Relaxed structures: Fm-3m Th(111) on R-3m RbPrSe2(10-14)

15 cells of Th(111) on 4 of RbPrSe2(10-14), with [4-3-1] along [4-40-1]; the film is strained by +1.9% and −1.4% in the plane and +0.6% along its normal. The learned potential PET-MAD placed the film on the substrate, for up to three pairs of terminations. DFT then relaxed up to 6 Å on each side of the interface, with the rest of the substrate held and the rest of the film rigid, and the same atoms of each slab alone.

The interface (Pr24Rb24Se48Th60), relaxed in r2SCAN+rVV10:
156
Lattice="8.7556 9.3979 0 -8.7556 9.3979 0 0 0 40.96" pbc="T T F"
Se 0.003 1.775 6.546
Se -4.375 11.173 6.546
Se 0.003 11.173 6.546
Se 4.381 11.173 6.546
Rb -6.561 8.479 6.61
Rb -2.183 8.479 6.61
Rb 2.195 8.479 6.61
Rb 6.572 8.479 6.61
Pr -2.19 3.685 6.928
Pr 2.188 3.685 6.928
Se -4.378 5.785 6.937
Se 0 5.785 6.937
Se 4.378 5.785 6.937
Pr -2.19 13.083 6.928
Pr 2.188 13.083 6.928
Se 0 15.183 6.937
Se -2.189 3.831 9.838
Se 2.189 3.831 9.838
Se -2.189 13.229 9.838
Se 2.189 13.229 9.838
Rb 0.001 1.173 9.94
Pr -4.379 5.929 9.931
Pr -0.002 5.929 9.931
Pr 4.376 5.929 9.931
Rb -4.377 10.571 9.94
Rb 0.001 10.571 9.94
Rb 4.379 10.571 9.94
Pr -0.002 15.327 9.931
Se -6.571 7.962 10.126
Se -2.193 7.962 10.126
Se 2.185 7.962 10.126
Se 6.563 7.962 10.126
Se -4.378 5.931 12.985
Se 0 5.931 12.985
Se 4.378 5.931 12.985
Se 0 15.329 12.985
Rb -2.189 3.28 13.177
Rb 2.189 3.28 13.177
Pr -6.567 7.979 13.177
Pr -2.189 7.979 13.177
Pr 2.189 7.979 13.177
Pr 6.567 7.979 13.177
Rb -2.189 12.678 13.177
Rb 2.189 12.678 13.177
Se 0 0.629 13.37
Se -4.378 10.027 13.37
Se 0 10.027 13.37
Se 4.378 10.027 13.37
Se -6.567 7.97 16.181
Se -2.189 7.97 16.181
Se 2.189 7.97 16.181
Se 6.567 7.97 16.181
Pr 0 0.62 16.373
Rb -4.378 5.319 16.373
Rb 0 5.319 16.373
Rb 4.378 5.319 16.373
Pr -4.378 10.018 16.373
Pr 0 10.018 16.373
Pr 4.378 10.018 16.373
Rb 0 14.717 16.373
Se -2.189 2.668 16.566
Se 2.189 2.668 16.566
Se -2.189 12.066 16.566
Se 2.189 12.066 16.566
Se -0.006 0.599 19.328
Se -4.388 9.997 19.312
Se 0.002 9.985 19.33
Se 4.384 9.971 19.331
Rb 2.178 7.277 19.546
Pr -2.189 2.638 19.597
Pr 2.188 2.684 19.575
Rb -6.578 7.332 19.567
Rb -2.192 7.327 19.578
Rb 6.587 7.283 19.58
Pr 2.193 12.001 19.581
Pr -2.199 12.058 19.575
Se 4.359 14.077 19.724
Se -0.045 4.678 19.835
Se 0.044 14.06 19.786
Se -4.362 14.091 19.859
Rb -0.013 9.244 22.443
Rb 4.447 9.155 22.414
Rb -4.401 9.315 22.403
Rb -0.032 18.699 22.432
Se 2.183 2.452 22.556
Se -2.208 11.84 22.57
Se -2.273 2.514 22.743
Pr 4.334 14.065 22.66
Se 2.262 11.859 22.826
Pr 0.032 13.895 22.758
Pr -0.011 4.546 22.855
Pr -4.387 13.965 22.911
Se 2.138 6.683 22.959
Se -1.991 16.012 23.285
Se 2.22 16.1 23.319
Se -2.345 6.703 23.352
Th -6.385 11.181 25.562
Th -2.732 11.205 25.599
Th -4.561 7.79 25.713
Th 2.435 7.885 25.739
Th 4.173 11.172 25.663
Th -1.099 1.738 25.764
Th 0.718 11.153 25.798
Th 2.405 14.079 25.829
Th 0.664 17.296 25.808
Th -2.755 4.697 25.851
Th -1.065 7.967 25.891
Th 5.898 7.982 25.881
Th -1.186 14.198 25.968
Th 0.702 4.784 26.172
Th 4.179 4.771 26.273
Th -4.57 9.999 28.595
Th -6.324 6.878 28.733
Th -2.815 6.877 28.746
Th -8.072 9.991 28.696
Th -1.076 10.009 28.742
Th 2.437 10.007 28.676
Th 5.923 10.025 28.726
Th 4.176 13.121 28.742
Th 2.417 3.648 28.85
Th -1.107 3.696 28.83
Th 0.712 6.899 28.776
Th 4.166 6.917 28.784
Th -2.801 13.056 28.845
Th 0.696 13.127 28.778
Th -1.089 16.279 28.757
Th 0.671 2.676 31.623
Th -4.582 5.809 31.623
Th -1.08 5.809 31.623
Th 2.422 5.809 31.623
Th -6.333 8.941 31.623
Th -2.831 8.941 31.623
Th 0.671 8.941 31.623
Th 4.173 8.941 31.623
Th 7.676 8.941 31.623
Th -4.582 12.074 31.623
Th -1.08 12.074 31.623
Th 2.422 12.074 31.623
Th 5.925 12.074 31.623
Th -2.831 15.207 31.623
Th 0.671 15.207 31.623
Th -1.074 1.328 34.377
Th -2.825 4.461 34.377
Th 0.677 4.461 34.377
Th -4.576 7.593 34.377
Th -1.074 7.593 34.377
Th 2.428 7.593 34.377
Th 5.931 7.593 34.377
Th -6.327 10.726 34.377
Th -2.825 10.726 34.377
Th 0.677 10.726 34.377
Th 4.179 10.726 34.377
Th -4.576 13.859 34.377
Th -1.074 13.859 34.377
Th 2.428 13.859 34.377
Th 0.677 16.991 34.377

The strained slab of Fm-3m Th(111) alone (Th60), relaxed in r2SCAN+rVV10:
60
Lattice="8.7556 9.3979 0 -8.7556 9.3979 0 0 0 21.6" pbc="T T F"
Th -1.053 1.417 6.563
Th -2.806 4.548 6.565
Th 0.697 4.55 6.569
Th 4.2 4.553 6.569
Th -4.558 7.681 6.567
Th -1.053 7.683 6.57
Th 2.45 7.688 6.568
Th 5.954 7.689 6.564
Th -6.309 10.814 6.569
Th -2.805 10.817 6.571
Th 0.7 10.821 6.566
Th 4.202 10.82 6.562
Th -1.051 13.955 6.565
Th 2.45 13.951 6.561
Th 0.7 17.082 6.562
Th -1.059 3.554 9.412
Th 2.446 3.555 9.413
Th -2.809 6.687 9.411
Th 0.696 6.686 9.413
Th 4.197 6.684 9.413
Th -8.064 9.818 9.412
Th -4.559 9.821 9.413
Th -1.057 9.817 9.413
Th 2.445 9.815 9.412
Th 5.945 9.817 9.412
Th 0.692 12.947 9.411
Th 4.193 12.949 9.412
Th -2.808 12.95 9.413
Th -1.059 16.08 9.412
Th 2.443 16.083 9.412
Th 0.692 2.511 12.259
Th -4.562 5.643 12.259
Th -1.059 5.643 12.259
Th 2.443 5.643 12.259
Th -6.313 8.776 12.259
Th -2.811 8.776 12.259
Th 0.692 8.776 12.259
Th 4.194 8.776 12.259
Th 7.696 8.776 12.259
Th -4.562 11.909 12.259
Th -1.06 11.909 12.259
Th 2.443 11.909 12.259
Th 5.945 11.909 12.259
Th -2.811 15.041 12.259
Th 0.692 15.041 12.259
Th -1.053 1.163 15.014
Th -2.805 4.295 15.014
Th 0.698 4.295 15.014
Th -4.556 7.428 15.014
Th -1.053 7.428 15.014
Th 2.449 7.428 15.014
Th 5.951 7.428 15.014
Th -6.307 10.561 15.014
Th -2.805 10.561 15.014
Th 0.698 10.561 15.014
Th 4.2 10.561 15.014
Th -4.556 13.693 15.014
Th -1.053 13.693 15.014
Th 2.449 13.693 15.014
Th 0.698 16.826 15.014
